Relaxed structures from a DFT study of a vacancy of In next to interstitial H in InP (F-43m)

They can include metastable forms and reference structures, such as a clean host or a free molecule. Learned potentials proposed many of the starting structures, and made any amorphous part.

A periodic cell (HIn127P128, charge -2), relaxed in DD-r2SCAN (10.3% exact exchange):
256
Lattice="-11.784 11.784 11.784 11.784 -11.784 11.784 11.784 11.784 -11.784" pbc="T T T"
In 11.785 8.839 -8.841
In 8.84 11.781 -8.842
P 13.259 7.366 -7.364
P 10.312 10.31 -7.363
P 7.367 13.256 -7.366
In 5.891 5.893 -5.89
In 11.783 5.893 -5.892
In 8.839 8.837 -5.892
In 5.892 11.784 -5.891
P 7.364 4.42 -4.416
P 13.256 4.417 -4.418
P 4.418 7.366 -4.417
P 10.311 7.364 -4.416
P 7.363 10.308 -4.418
P 10.311 13.253 -4.42
In 5.889 2.948 -2.935
In 11.779 2.949 -2.938
In 2.95 5.888 -2.935
In 8.836 5.894 -2.935
In 14.727 5.895 -2.943
In 5.895 8.833 -2.935
In 11.789 8.842 -2.946
In 2.946 11.779 -2.942
In 8.84 11.782 -2.945
In 5.892 14.728 -2.947
P 1.475 1.472 -1.472
P 7.367 1.478 -1.463
P 4.421 4.42 -1.463
P 10.305 4.416 -1.463
P 16.201 4.417 -1.472
P 1.478 7.367 -1.469
P 7.364 7.362 -1.463
P 13.251 7.361 -1.467
P 4.416 10.306 -1.469
P 10.311 10.308 -1.472
P 7.363 13.255 -1.473
P 4.418 16.204 -1.476
In 5.884 0.019 0.019
In 11.776 0.008 0.008
In 17.675 0.001 0.001
In 2.948 2.942 0.017
In 14.721 2.949 0.005
In 8.814 2.969 0.035
In 0.012 5.886 0.007
In 5.893 5.89 0.037
In 11.765 5.899 0.019
In 2.968 8.815 0.026
In 8.842 8.836 0.017
In 0.005 11.779 0.002
In 5.898 11.771 0.007
In 2.945 14.727 -0.002
In 2.941 20.622 -0.005
P 1.475 -1.472 1.473
P 7.367 -1.463 1.478
P -1.471 1.472 1.472
P 4.433 1.495 1.495
P 10.306 1.478 1.478
P 16.201 1.474 1.474
P 1.482 4.426 1.479
P 7.358 4.426 1.511
P 13.247 4.416 1.478
P 4.424 7.36 1.503
P 10.288 7.35 1.495
P 16.2 7.364 1.473
P 1.477 10.307 1.472
P 7.357 10.302 1.479
P 13.256 10.308 1.473
P -1.473 13.256 1.471
P 4.42 13.257 1.469
P 1.473 16.204 1.471
P -1.47 19.148 1.473
In 5.889 -2.935 2.948
In 11.779 -2.938 2.949
In 2.948 0.017 2.942
In 14.721 0.005 2.949
In 0.02 2.942 2.942
In 17.675 2.948 2.948
In -2.937 5.888 2.948
In 14.718 5.894 2.948
In 0.014 8.822 2.947
In 11.767 8.836 2.942
In -2.942 11.781 2.943
In 2.961 11.769 2.947
In 8.842 11.764 2.942
In 0.003 14.726 2.943
In 5.896 14.721 2.948
In 2.947 17.675 2.944
In 8.814 0.035 2.969
In 5.813 3.043 3.043
In 11.749 2.969 2.969
In 3.041 5.792 3.011
In 8.741 5.97 3.043
In 5.991 8.742 3.011
P 7.364 -4.416 4.42
P 13.256 -4.418 4.417
P 4.421 -1.463 4.42
P 10.305 -1.463 4.416
P 16.201 -1.472 4.417
P 1.482 1.478 4.427
P 7.358 1.511 4.426
P 13.247 1.478 4.416
P -1.462 4.418 4.419
P 10.273 4.426 4.426
P 16.199 4.42 4.42
P 1.488 7.338 4.391
P -4.417 7.363 4.418
P 13.246 7.362 4.42
P -1.468 10.306 4.415
P 4.445 10.296 4.391
P 10.305 10.302 4.427
P 7.365 13.245 4.418
P -4.418 13.256 4.417
P 1.477 13.251 4.415
P -1.473 16.202 4.417
P 4.42 16.201 4.418
P -4.419 19.147 4.417
P 4.569 4.586 4.586
P 7.197 7.214 4.586
In 3.041 3.011 5.792
In 8.773 8.742 5.793
In 2.934 8.849 5.838
In 5.891 -5.89 5.893
In 11.783 -5.892 5.893
In 2.95 -2.935 5.888
In 8.836 -2.935 5.894
In 14.727 -2.943 5.895
In 0.012 0.007 5.886
In 5.893 0.037 5.89
In 11.765 0.019 5.899
In -2.937 2.948 5.888
In 14.718 2.948 5.894
In -5.894 5.893 5.893
In 0.025 5.893 5.893
In 11.747 5.89 5.89
In -2.942 8.838 5.892
In 14.719 8.833 5.888
In -5.893 11.784 5.892
In -0.001 11.784 5.893
In 5.89 11.759 5.893
In 11.777 11.771 5.886
In -2.948 14.732 5.893
In 2.946 14.726 5.892
In 8.836 14.721 5.888
In 8.741 3.043 5.97
H 5.152 6.632 6.632
P 7.197 4.586 7.215
P 1.488 4.391 7.338
P 7.393 10.296 7.338
P 13.259 -7.364 7.366
P 4.418 -4.417 7.366
P 10.311 -4.416 7.364
P 1.478 -1.469 7.367
P 7.364 -1.463 7.362
P 13.251 -1.467 7.361
P 4.424 1.503 7.36
P 10.288 1.495 7.35
P 16.2 1.472 7.364
P -4.417 4.418 7.363
P 13.246 4.42 7.362
P -7.368 7.366 7.366
P -1.47 7.362 7.362
P 4.335 7.449 7.449
P 10.281 7.36 7.36
P -4.418 10.312 7.366
P 1.475 10.308 7.356
P 13.252 10.306 7.367
P -7.364 13.256 7.368
P -1.475 13.258 7.366
P 4.422 13.253 7.362
In 5.991 3.011 8.743
In 8.773 5.792 8.743
In 11.785 -8.841 8.839
In 8.839 -5.892 8.837
In 5.895 -2.935 8.833
In 11.789 -2.946 8.842
In 2.968 0.026 8.816
In 8.842 0.016 8.836
In 0.014 2.947 8.822
In 11.767 2.942 8.836
In 2.934 5.838 8.85
In -2.942 5.892 8.838
In 14.719 5.888 8.833
In -5.896 8.84 8.841
In 0.005 8.834 8.835
In 5.946 8.849 8.85
In 11.758 8.816 8.816
In -2.949 11.789 8.846
In 2.949 11.779 8.835
In 8.836 11.769 8.822
In 5.892 14.726 8.838
P 10.312 -7.363 10.311
P 7.363 -4.418 10.308
P 4.416 -1.469 10.306
P 10.311 -1.472 10.308
P 1.477 1.472 10.307
P 7.357 1.478 10.302
P 13.256 1.472 10.308
P -1.468 4.415 10.306
P 4.445 4.391 10.296
P 10.305 4.426 10.302
P 7.393 7.338 10.296
P -4.418 7.366 10.312
P 1.475 7.356 10.308
P 13.252 7.367 10.306
P -7.361 10.317 10.317
P -1.469 10.31 10.31
P 4.428 10.308 10.309
P 10.312 10.307 10.307
P 1.473 13.253 10.31
P 7.368 13.251 10.306
In 8.84 -8.842 11.781
In 5.892 -5.891 11.784
In 2.946 -2.942 11.779
In 8.84 -2.945 11.782
In 0.005 0.001 11.779
In 5.898 0.007 11.771
In -2.942 2.943 11.781
In 2.961 2.947 11.769
In 8.842 2.942 11.764
In -5.893 5.892 11.784
In -0.001 5.892 11.785
In 5.89 5.893 11.759
In 11.777 5.886 11.771
In -2.949 8.846 11.789
In 2.949 8.834 11.779
In 8.836 8.822 11.769
In 11.782 11.779 11.779
P 7.365 4.418 13.245
P 7.367 -7.366 13.256
P 10.311 -4.42 13.253
P 7.363 -1.474 13.255
P -1.473 1.471 13.256
P 4.42 1.469 13.257
P -4.418 4.417 13.256
P 1.477 4.415 13.252
P -7.364 7.368 13.256
P -1.475 7.366 13.258
P 4.422 7.362 13.254
P 1.473 10.31 13.253
P 7.368 10.306 13.252
In 5.892 -2.947 14.728
In 2.945 -0.002 14.727
In 0.003 2.943 14.726
In 5.896 2.948 14.721
In -2.948 5.893 14.732
In 2.946 5.892 14.726
In 8.836 5.888 14.721
In 5.892 8.838 14.726
P 4.418 -1.476 16.204
P 1.473 1.471 16.205
P -1.473 4.417 16.202
P 4.42 4.418 16.201
In 2.947 2.944 17.676
P -1.47 1.473 19.148
P -4.419 4.417 19.147
In 2.941 -0.005 20.622

A periodic cell (HIn127P128, charge -1, net moment 1 μB), relaxed in r2SCAN:
256
Lattice="-11.8135 11.8135 11.8135 11.8135 -11.8135 11.8135 11.8135 11.8135 -11.8135" pbc="T T T"
In 11.813 8.863 -8.862
In 8.861 11.816 -8.862
P 13.289 7.384 -7.384
P 10.334 10.336 -7.383
P 7.382 13.29 -7.384
In 5.907 5.906 -5.904
In 11.81 5.909 -5.906
In 8.858 8.86 -5.906
In 5.907 11.811 -5.906
P 7.383 4.429 -4.427
P 13.285 4.43 -4.428
P 4.431 7.382 -4.426
P 10.331 7.381 -4.428
P 16.239 7.383 -4.43
P 7.379 10.333 -4.428
P 13.283 10.332 -4.431
P 4.428 13.287 -4.429
P 10.33 13.285 -4.43
P 7.382 16.241 -4.43
In 8.857 11.81 -2.95
In 5.908 14.761 -2.95
In 5.904 2.959 -2.942
In 11.805 2.957 -2.946
In 2.958 5.904 -2.942
In 8.854 5.909 -2.942
In 14.759 5.909 -2.949
In 5.908 8.855 -2.942
In 11.808 8.859 -2.95
In 2.958 11.806 -2.946
P 1.48 1.481 -1.473
P 7.385 1.486 -1.465
P 4.432 4.433 -1.464
P 10.327 4.428 -1.465
P 16.242 4.431 -1.478
P 1.484 7.385 -1.466
P 7.38 7.381 -1.464
P 13.278 7.379 -1.468
P 4.428 10.329 -1.466
P 10.331 10.333 -1.473
P 1.477 13.289 -1.477
P 7.378 13.282 -1.47
P 4.43 16.244 -1.479
In 0.001 0.002 -0.002
In 5.899 0.024 0.021
In 11.807 0.005 0.002
In 2.953 2.955 0.019
In 8.835 2.978 0.035
In 14.762 2.955 -0.002
In 0.019 5.901 0.018
In 5.903 5.91 0.035
In 11.788 5.914 0.021
In 2.974 8.839 0.032
In 8.857 8.86 0.019
In 14.762 8.861 -0.003
In 0.004 11.809 0.002
In 5.912 11.794 0.018
In 11.811 11.812 -0.002
In 2.956 14.764 0
In 8.86 14.764 -0.003
In 0.007 17.721 0
P 1.478 -1.475 1.476
P 7.382 -1.474 1.475
P 19.196 -1.475 1.475
P -1.477 1.478 1.475
P 4.441 1.505 1.506
P 10.332 1.481 1.479
P 16.243 1.473 1.469
P 1.497 4.442 1.5
P 7.37 4.443 1.52
P 13.287 4.431 1.475
P -1.477 7.382 1.476
P 4.435 7.378 1.516
P 10.308 7.372 1.507
P 16.24 7.384 1.476
P 1.478 10.335 1.477
P 7.371 10.316 1.5
P 13.288 10.335 1.476
P 4.431 13.29 1.476
P 1.48 16.243 1.478
In 11.812 -2.95 2.949
In 2.952 0.015 2.95
In 14.763 0.001 2.949
In 0.013 2.953 2.949
In 17.72 2.952 2.95
In 11.797 8.861 2.95
In 8.86 11.8 2.949
In 5.904 -2.947 2.955
In 8.844 0.015 2.956
In 11.798 2.969 2.957
In 5.816 3.066 3.048
In 3.046 5.826 3.039
In -2.949 5.904 2.956
In 14.76 5.909 2.955
In 8.746 5.997 3.048
In 0.01 8.849 2.955
In 5.986 8.767 3.039
In -2.952 11.813 2.952
In 2.964 11.803 2.955
In 0 14.765 2.952
In 5.909 14.762 2.955
In 2.955 17.721 2.954
P 7.384 -4.429 4.428
P 13.29 -4.428 4.427
P 4.429 -1.469 4.43
P 10.333 -1.471 4.424
P 16.241 -1.477 4.427
P 1.475 1.477 4.433
P 7.357 1.493 4.412
P 13.284 1.48 4.424
P -1.472 4.43 4.429
P 16.242 4.429 4.428
P 10.319 4.456 4.412
P -4.43 7.382 4.431
P 1.485 7.366 4.409
P 13.282 7.384 4.43
P -1.475 10.335 4.426
P 4.447 10.328 4.409
P 10.336 10.338 4.433
P 1.478 13.288 4.426
P 7.383 13.285 4.429
P -1.478 16.244 4.428
P 4.43 16.243 4.431
P 4.574 4.604 4.632
P 7.208 7.239 4.632
In 3.01 3.022 5.801
In 8.79 8.802 5.801
In 5.907 -5.906 5.908
In 11.815 -5.907 5.907
In 8.863 -2.952 5.905
In 14.77 -2.957 5.908
In 2.954 -2.948 5.903
In 0.002 0.004 5.903
In 5.909 0.014 5.909
In 11.818 -0.005 5.906
In 8.882 2.931 5.861
In 14.765 2.95 5.905
In -2.949 2.955 5.903
In -5.908 5.906 5.908
In 0.014 5.912 5.905
In 11.798 5.904 5.909
In 2.964 8.849 5.867
In -2.953 8.863 5.907
In 14.761 8.859 5.903
In -5.909 11.816 5.907
In 0.002 11.811 5.903
In 5.901 11.799 5.905
In 11.808 11.81 5.903
In -2.955 14.768 5.908
In 2.949 14.766 5.907
In 8.857 14.762 5.903
H 6.664 5.149 6.64
P 7.386 -7.383 7.384
P 13.293 -7.38 7.386
P 10.339 -4.429 7.384
P 7.382 -1.478 7.379
P 13.293 -1.481 7.385
P 4.398 1.482 7.355
P 10.34 1.472 7.379
P 1.476 4.403 7.358
P 13.291 4.431 7.379
P -7.384 7.387 7.384
P -1.478 7.383 7.38
P 4.408 7.405 7.382
P 10.331 7.415 7.355
P -4.431 10.342 7.385
P 1.485 10.328 7.372
P 7.41 10.337 7.358
P -7.381 13.295 7.386
P -1.476 13.289 7.384
P 4.43 13.291 7.38
P 7.473 4.34 7.477
In 2.951 0.005 8.846
In 0.003 2.953 8.847
In 2.955 5.879 8.814
In 5.934 8.858 8.814
In 11.808 8.862 8.846
In 8.86 11.81 8.847
In 11.816 -8.858 8.863
In 8.865 -5.908 8.863
In 5.905 -2.952 8.858
In 11.821 -2.959 8.867
In 8.86 -0.004 8.856
In 5.862 2.914 8.866
In 11.817 2.953 8.855
In -2.953 5.908 8.857
In 14.765 5.908 8.858
In 8.899 5.951 8.866
In -5.91 8.868 8.864
In 0.003 8.859 8.851
In -8.859 11.818 8.863
In -2.958 11.821 8.868
In 2.954 11.81 8.851
In 5.905 14.766 8.857
P 10.344 -7.379 10.343
P 7.382 -4.43 10.335
P 4.425 -1.476 10.331
P 10.338 -1.477 10.336
P 1.473 1.474 10.332
P 7.38 1.469 10.336
P -1.478 4.427 10.331
P 4.421 4.428 10.332
P 10.344 4.433 10.336
P -4.432 7.385 10.335
P 1.487 7.375 10.316
P 7.385 7.392 10.332
P 13.288 7.388 10.331
P -7.38 10.348 10.346
P -1.474 10.337 10.333
P 4.438 10.326 10.316
P 10.339 10.34 10.332
P 1.476 13.287 10.333
P 7.386 13.291 10.331
In 8.862 -8.86 11.811
In 5.905 -5.906 11.814
In 8.862 -2.957 11.813
In 5.905 -0.007 11.814
In 2.947 2.951 11.809
In 8.858 2.955 11.806
In -5.908 5.908 11.814
In 0.003 5.904 11.801
In 5.907 5.906 11.799
In -8.862 8.864 11.81
In -2.956 8.864 11.811
In 2.957 8.856 11.796
In 8.862 8.866 11.809
In 5.909 11.81 11.801
P 7.383 -7.383 13.289
P 7.384 -1.48 13.291
P -1.479 1.477 13.289
P 4.428 1.476 13.287
P 10.335 1.478 13.285
P -4.431 4.43 13.289
P 1.474 4.43 13.288
P 7.381 4.432 13.284
P -7.384 7.386 13.289
P -1.473 7.384 13.282
P 4.431 7.382 13.281
P 10.337 7.384 13.287
P 1.479 10.334 13.279
In 5.905 -2.956 14.768
In 2.95 -0.001 14.765
In -0.003 2.951 14.765
In 5.905 2.954 14.763
In -2.952 5.907 14.763
In 2.953 5.908 14.762
In 8.859 5.908 14.763
In 5.905 8.86 14.762
P 4.429 -1.476 16.243
P 1.477 1.479 16.244
P 7.383 1.478 16.241
P -1.477 4.431 16.243
P 4.43 4.432 16.241
P 7.381 7.383 16.241
In 2.953 2.955 17.721
P 1.481 -1.47 19.196
P -1.472 1.483 19.196

A periodic cell (HIn127P128, charge -2), relaxed in r2SCAN:
256
Lattice="-11.8135 11.8135 11.8135 11.8135 -11.8135 11.8135 11.8135 11.8135 -11.8135" pbc="T T T"
P 13.292 7.384 -7.382
P 10.339 10.337 -7.382
P 7.385 13.289 -7.384
In 5.906 5.907 -5.905
In 11.813 5.908 -5.907
In 8.862 8.859 -5.907
In 5.907 11.813 -5.906
P 7.382 4.431 -4.427
P 13.289 4.428 -4.429
P 4.429 7.384 -4.428
P 10.337 7.382 -4.427
P 7.382 10.334 -4.429
P 10.337 13.286 -4.432
In 14.764 5.91 -2.951
In 11.819 8.865 -2.954
In 8.863 11.812 -2.953
In 5.907 14.765 -2.954
In 5.904 2.955 -2.942
In 11.808 2.957 -2.945
In 2.958 5.903 -2.943
In 8.858 5.909 -2.942
In 5.91 8.855 -2.943
In 2.953 11.808 -2.949
P 1.479 1.476 -1.476
P 7.386 1.482 -1.467
P 4.433 4.431 -1.466
P 10.331 4.427 -1.467
P 16.242 4.428 -1.476
P 1.482 7.385 -1.472
P 7.382 7.38 -1.466
P 13.284 7.379 -1.471
P 4.428 10.331 -1.472
P 10.337 10.334 -1.476
P 7.382 13.288 -1.477
P 4.429 16.244 -1.479
In 5.899 0.019 0.019
In 11.805 0.008 0.008
In 17.719 0.001 0.001
In 2.955 2.949 0.017
In 20.676 2.949 -0.003
In 8.836 2.977 0.035
In 14.758 2.957 0.005
In 0.013 5.9 0.007
In 5.908 5.905 0.037
In 11.794 5.914 0.019
In 2.976 8.837 0.027
In 8.864 8.858 0.017
In 0.005 11.808 0.002
In 5.913 11.8 0.007
In 2.952 14.764 -0.002
In 2.948 20.673 -0.006
P 1.479 -1.476 1.476
P 7.386 -1.467 1.482
P -1.475 1.476 1.476
P 4.445 1.5 1.5
P 10.331 1.482 1.482
P 16.241 1.478 1.478
P 1.487 4.438 1.483
P 7.376 4.437 1.515
P 13.28 4.427 1.482
P 4.435 7.378 1.507
P 10.313 7.369 1.5
P 16.24 7.382 1.476
P 1.481 10.332 1.476
P 7.375 10.326 1.484
P 13.289 10.334 1.476
P -1.476 13.289 1.475
P 4.431 13.289 1.473
P 1.476 16.245 1.474
P -1.473 19.195 1.476
In 2.955 0.016 2.949
In 20.676 -0.003 2.949
In 0.02 2.949 2.949
In 11.797 8.858 2.949
In 8.864 11.793 2.949
In 5.904 -2.942 2.955
In 11.808 -2.945 2.957
In 8.836 0.035 2.977
In 14.758 0.005 2.957
In 11.778 2.977 2.977
In 17.719 2.955 2.955
In 3.051 5.806 3.02
In -2.944 5.902 2.955
In 14.755 5.909 2.955
In 0.015 8.844 2.955
In 6.007 8.762 3.02
In -2.949 11.81 2.951
In 2.969 11.798 2.955
In 0.003 14.762 2.951
In 5.911 14.757 2.955
In 2.954 17.719 2.952
In 0.001 20.674 2.95
In 5.827 3.051 3.051
In 8.762 5.986 3.051
P 7.382 -4.427 4.431
P 13.289 -4.429 4.428
P 4.433 -1.466 4.431
P 10.331 -1.467 4.427
P 16.242 -1.476 4.428
P 1.487 1.483 4.438
P 7.376 1.515 4.437
P 13.28 1.482 4.427
P -1.465 4.43 4.43
P 10.298 4.437 4.437
P 16.24 4.431 4.431
P -4.428 7.382 4.429
P 1.493 7.356 4.401
P 13.279 7.38 4.431
P -1.471 10.332 4.426
P 4.457 10.32 4.401
P 10.33 10.326 4.438
P -4.429 13.289 4.428
P 1.481 13.284 4.426
P 7.383 13.278 4.43
P -1.476 16.242 4.428
P 4.431 16.241 4.429
P -4.43 19.195 4.428
P 4.587 4.603 4.603
P 7.21 7.226 4.603
In 3.051 3.02 5.806
In 8.793 8.762 5.806
In 5.906 -5.905 5.907
In 11.813 -5.907 5.908
In 14.764 -2.951 5.91
In 2.958 -2.943 5.903
In 8.858 -2.942 5.909
In 0.013 0.007 5.9
In 5.908 0.037 5.905
In 11.794 0.019 5.915
In -2.944 2.955 5.902
In 14.755 2.955 5.909
In -5.909 5.907 5.907
In 0.025 5.908 5.908
In 11.776 5.905 5.905
In -2.949 8.86 5.907
In 2.941 8.872 5.852
In 14.756 8.855 5.903
In -5.908 11.813 5.906
In -0.001 11.814 5.907
In 5.905 11.788 5.908
In 11.806 11.8 5.9
In -2.956 14.769 5.908
In 2.953 14.762 5.907
In 8.858 14.757 5.902
In 8.762 3.051 5.986
H 5.163 6.65 6.65
P 7.211 4.603 7.226
P 13.292 -7.382 7.384
P 4.429 -4.428 7.384
P 10.337 -4.427 7.383
P 1.482 -1.472 7.386
P 7.382 -1.466 7.38
P 13.284 -1.471 7.379
P 4.435 1.507 7.378
P 10.313 1.5 7.369
P 16.24 1.476 7.383
P -4.428 4.429 7.382
P 1.493 4.401 7.356
P 13.279 4.431 7.381
P -7.386 7.384 7.384
P -1.474 7.38 7.38
P 10.306 7.378 7.378
P -4.429 10.338 7.385
P 1.479 10.334 7.374
P 7.412 10.32 7.356
P 13.285 10.331 7.386
P -7.383 13.289 7.386
P -1.479 13.292 7.385
P 4.433 13.286 7.38
P 4.344 7.469 7.469
In 2.976 0.026 8.837
In 0.015 2.955 8.844
In 6.007 3.02 8.762
In 8.793 5.806 8.762
In 11.787 8.837 8.837
In 8.858 11.798 8.844
In 8.862 -5.907 8.859
In 11.819 -2.954 8.865
In 5.91 -2.943 8.855
In 8.864 0.016 8.858
In 11.797 2.949 8.858
In -2.949 5.907 8.86
In 2.941 5.852 8.872
In 14.756 5.903 8.855
In -5.91 8.863 8.863
In 0.004 8.857 8.857
In 5.961 8.872 8.872
In -2.957 11.818 8.869
In 2.956 11.809 8.857
In 5.906 14.762 8.86
P 10.339 -7.382 10.337
P 7.382 -4.429 10.334
P 4.427 -1.472 10.331
P 10.337 -1.476 10.334
P 1.481 1.476 10.332
P 7.375 1.483 10.326
P 13.289 1.476 10.334
P -1.471 4.426 10.332
P 4.457 4.401 10.321
P 10.33 4.438 10.326
P -4.429 7.385 10.338
P 1.479 7.374 10.334
P 7.412 7.356 10.32
P 13.285 7.385 10.331
P -7.38 10.343 10.343
P -1.473 10.336 10.336
P 4.439 10.334 10.334
P 10.337 10.332 10.332
P 1.477 13.286 10.336
P 7.387 13.284 10.332
In 5.907 -5.906 11.814
In 8.863 -2.953 11.812
In 2.953 -2.949 11.808
In 0.005 0.002 11.808
In 5.913 0.007 11.8
In 8.864 2.949 11.793
In -2.949 2.951 11.81
In 2.969 2.955 11.798
In -5.908 5.906 11.814
In -0.001 5.907 11.814
In 5.905 5.908 11.788
In 11.806 5.9 11.8
In 8.858 8.844 11.798
In -2.957 8.868 11.819
In 2.956 8.857 11.809
In 11.811 11.808 11.808
P 7.385 -7.385 13.289
P 10.337 -4.432 13.287
P 7.382 -1.477 13.288
P -1.476 1.474 13.289
P 4.431 1.473 13.289
P -4.429 4.428 13.289
P 1.481 4.426 13.285
P 7.383 4.43 13.278
P -7.383 7.386 13.29
P -1.479 7.385 13.292
P 4.433 7.38 13.287
P 1.477 10.336 13.286
P 7.387 10.332 13.284
In 5.907 -2.954 14.765
In 2.952 -0.002 14.764
In 0.003 2.951 14.762
In 5.911 2.955 14.758
In -2.956 5.908 14.769
In 2.953 5.907 14.763
In 8.858 5.902 14.758
In 5.906 8.86 14.763
P 4.429 -1.479 16.245
P 1.476 1.474 16.245
P -1.476 4.428 16.242
P 4.431 4.429 16.241
In 2.954 2.951 17.72
P -1.474 1.476 19.195
P -4.43 4.428 19.195
In 2.948 -0.006 20.673
In 0.001 2.95 20.674
